Relaxed structures: bilayer NaNbCl6

The layers stand free in vacuum.

One layer alone (12 Cl, 2 Na and 2 Nb atoms), relaxed in r2SCAN+rVV10:
16
Lattice="6.3371 0.0044 0 0.0047 6.7783 0 0 0 34.56" pbc="T T F"
Cl 2.864 1.721 17.308
Cl 0.081 2.702 19.014
Cl 0.959 6.221 18.952
Nb 1.983 1.454 19.395
Cl 3.948 0.212 20.128
Cl 3.146 3.45 20.154
Cl 1.282 1.236 21.766
Na 4.994 2.099 21.875
Na 2.426 5.49 22.049
Cl 6.138 4.626 22.142
Cl 4.28 0.061 23.77
Cl 3.477 3.602 23.791
Nb 5.447 4.838 24.515
Cl 0.136 2.819 24.948
Cl 1.016 6.078 24.892
Cl 4.579 5.101 26.608
